Relaxed structures from a DFT study of interstitial B in SiGe (F-43m); an ordered alloy

They can include metastable forms, forms that only their symmetry keeps from distorting, and reference structures, such as a clean host or a free molecule. Many lattices were held, and may come from another functional. Learned potentials proposed many of the starting structures, and made any amorphous part.

A supercell with the defect (1 B, 32 Ge and 32 Si atoms, charge +1), relaxed in r2SCAN:
65
Lattice="-0.0001 0 -11.0936 11.0935 0 0.0001 0 -11.0935 0" pbc="T T T"
Ge 2.773 -8.311 -11.069
Ge 5.551 -5.551 -11.069
Ge 8.311 -2.773 -11.068
Ge 2.66 -2.66 -11.049
Si 1.384 -9.743 -9.742
Si 6.939 -9.703 -9.705
Si 4.158 -6.932 -9.69
Si 9.702 -6.939 -9.704
Si 1.345 -4.162 -9.7
Si 6.932 -4.158 -9.69
Si 9.742 -1.384 -9.741
Si 4.161 -1.346 -9.7
Ge 2.775 -11.073 -8.312
Ge 8.345 -11.092 -8.345
Ge -0.001 -8.345 -8.345
Ge 5.55 -8.322 -8.315
Ge 2.776 -5.537 -8.321
Ge 8.322 -5.549 -8.315
Ge 5.538 -2.776 -8.322
Ge 11.074 -2.775 -8.312
Si 4.161 -9.7 -6.929
Si 9.701 -9.701 -6.943
Si 1.378 -6.943 -6.948
Si 6.933 -6.934 -6.935
Si 4.161 -4.161 -6.937
Si 9.7 -4.161 -6.929
Si 1.383 -1.383 -6.95
Si 6.943 -1.379 -6.948
Ge 5.568 -11.075 -5.551
Ge 11.091 -11.092 -5.568
Ge 11.075 -5.568 -5.55
Ge 2.77 -2.77 -5.571
Ge 2.777 -8.324 -5.544
Ge 8.318 -8.318 -5.548
Ge 5.548 -5.549 -5.55
Ge 8.323 -2.778 -5.544
Si 1.348 -9.696 -4.172
Si 6.935 -9.696 -4.162
Si 4.163 -6.94 -4.169
Si 9.695 -6.935 -4.161
Si 6.94 -4.164 -4.169
Si 9.696 -1.349 -4.171
Si 1.375 -4.148 -4.136
Si 4.148 -1.375 -4.136
Ge 8.319 -11.073 -2.769
Ge 5.541 -8.322 -2.773
Ge 11.073 -8.319 -2.769
Ge 2.774 -5.587 -2.768
Ge 8.322 -5.541 -2.773
Ge 5.588 -2.774 -2.769
Ge 2.689 -11.038 -2.686
Ge 11.039 -2.689 -2.686
Si 2.503 -2.501 -2.515
Si 9.741 -9.741 -1.38
Si 1.379 -6.953 -1.384
Si 6.939 -6.939 -1.386
Si 4.151 -4.15 -1.37
Si 6.953 -1.379 -1.384
B 1.345 -1.346 -1.351
Si 4.166 -9.688 -1.346
Si 9.687 -4.166 -1.345
Ge 0.113 -0.113 -0.095
Ge 5.564 -11.091 0
Ge 8.34 -8.34 0
Ge 11.09 -5.565 0

A supercell with the defect (1 B, 32 Ge and 32 Si atoms, charge +1), relaxed in PBEsol:
65
Lattice="-0.0001 0 -11.0936 11.0935 0 0.0001 0 -11.0935 0" pbc="T T T"
Ge 2.771 -8.309 -11.066
Ge 8.342 -8.342 -11.092
Ge 5.553 -5.553 -11.064
Ge 8.309 -2.771 -11.065
Ge 2.629 -2.63 -11.059
Si 1.38 -9.749 -9.748
Si 6.938 -9.703 -9.705
Si 4.156 -6.931 -9.685
Si 9.702 -6.939 -9.705
Si 1.344 -4.158 -9.704
Si 6.931 -4.156 -9.686
Si 9.748 -1.38 -9.747
Si 4.157 -1.345 -9.703
Ge 2.775 -11.071 -8.312
Ge 8.348 -11.091 -8.347
Ge 5.551 -8.323 -8.315
Ge 11.092 -8.348 -8.348
Ge 2.774 -5.532 -8.321
Ge 8.323 -5.549 -8.314
Ge 5.532 -2.774 -8.322
Ge 11.073 -2.775 -8.312
Si 1.379 -6.945 -6.951
Si 1.384 -1.383 -6.95
Si 6.945 -1.379 -6.951
Si 4.159 -9.698 -6.928
Si 9.7 -9.7 -6.941
Si 6.934 -6.933 -6.937
Si 4.159 -4.159 -6.933
Si 9.699 -4.158 -6.928
Ge 5.576 -11.071 -5.554
Ge 11.07 -5.576 -5.554
Ge 5.549 -5.55 -5.551
Ge 2.768 -2.768 -5.563
Ge 11.092 0 -5.567
Ge 2.777 -8.323 -5.541
Ge 8.317 -8.317 -5.548
Ge 8.322 -2.777 -5.541
Si 1.351 -9.7 -4.17
Si 6.936 -9.692 -4.159
Si 4.163 -6.938 -4.168
Si 9.692 -6.937 -4.159
Si 6.938 -4.164 -4.169
Si 9.699 -1.352 -4.169
Si 1.359 -4.15 -4.135
Si 4.149 -1.358 -4.135
Ge 8.322 -11.072 -2.768
Ge 5.538 -8.322 -2.771
Ge 11.073 -8.322 -2.768
Ge 2.774 -5.582 -2.767
Ge 8.322 -5.538 -2.771
Ge 5.583 -2.774 -2.768
Ge 2.67 -11.049 -2.664
Ge 11.05 -2.67 -2.664
Si 2.543 -2.541 -2.554
Si 9.748 -9.747 -1.372
Si 1.378 -6.953 -1.386
Si 6.94 -6.94 -1.387
Si 4.147 -4.146 -1.352
B 1.36 -1.362 -1.378
Si 6.953 -1.378 -1.386
Si 4.161 -9.687 -1.344
Si 9.687 -4.161 -1.344
Ge 0.133 -0.133 -0.11
Ge 5.563 -11.091 -0.001
Ge 11.09 -5.564 -0.001

A supercell with the defect (1 B, 32 Ge and 32 Si atoms, charge +1), relaxed in RPBE:
65
Lattice="-0.0001 0 -11.0936 11.0935 0 0.0001 0 -11.0935 0" pbc="T T T"
Ge 2.771 -8.309 -11.066
Ge 5.553 -5.553 -11.065
Ge 8.31 -2.772 -11.066
Ge 2.637 -2.637 -11.055
Si 1.38 -9.748 -9.747
Si 6.938 -9.703 -9.705
Si 4.156 -6.932 -9.686
Si 9.702 -6.939 -9.704
Si 1.346 -4.16 -9.703
Si 6.931 -4.156 -9.686
Si 9.748 -1.38 -9.747
Si 4.159 -1.346 -9.702
Ge 2.775 -11.072 -8.312
Ge 8.348 -11.092 -8.347
Ge 5.551 -8.322 -8.315
Ge 11.092 -8.348 -8.347
Ge 2.774 -5.533 -8.321
Ge 8.322 -5.55 -8.315
Ge 5.534 -2.774 -8.321
Ge 11.073 -2.775 -8.313
Si 1.379 -6.945 -6.95
Si 1.383 -1.383 -6.95
Si 6.945 -1.379 -6.95
Si 4.16 -9.699 -6.928
Si 9.701 -9.701 -6.941
Si 6.933 -6.933 -6.936
Si 4.16 -4.16 -6.934
Si 9.699 -4.159 -6.928
Ge 5.574 -11.071 -5.553
Ge 11.071 -5.573 -5.553
Ge 5.549 -5.549 -5.55
Ge 2.768 -2.768 -5.566
Ge 11.092 0 -5.567
Ge 2.776 -8.322 -5.542
Ge 8.318 -8.317 -5.548
Ge 8.322 -2.777 -5.542
Si 1.351 -9.698 -4.171
Si 6.936 -9.692 -4.159
Si 4.163 -6.938 -4.168
Si 9.692 -6.936 -4.159
Si 6.938 -4.164 -4.168
Si 9.697 -1.351 -4.17
Si 1.358 -4.147 -4.134
Si 4.147 -1.358 -4.134
Ge 8.321 -11.071 -2.768
Ge 5.538 -8.321 -2.771
Ge 11.072 -8.321 -2.768
Ge 2.773 -5.582 -2.767
Ge 8.321 -5.538 -2.771
Ge 5.583 -2.773 -2.767
Ge 2.671 -11.043 -2.668
Ge 11.044 -2.671 -2.667
Si 2.544 -2.542 -2.556
Si 9.748 -9.748 -1.373
Si 1.378 -6.953 -1.384
Si 6.94 -6.94 -1.386
Si 4.146 -4.146 -1.351
B 1.363 -1.364 -1.379
Si 6.953 -1.378 -1.384
Si 4.162 -9.688 -1.345
Si 9.688 -4.162 -1.345
Ge 0.131 -0.131 -0.11
Ge 5.563 -11.091 -0.001
Ge 8.342 -8.342 0
Ge 11.09 -5.564 -0.001
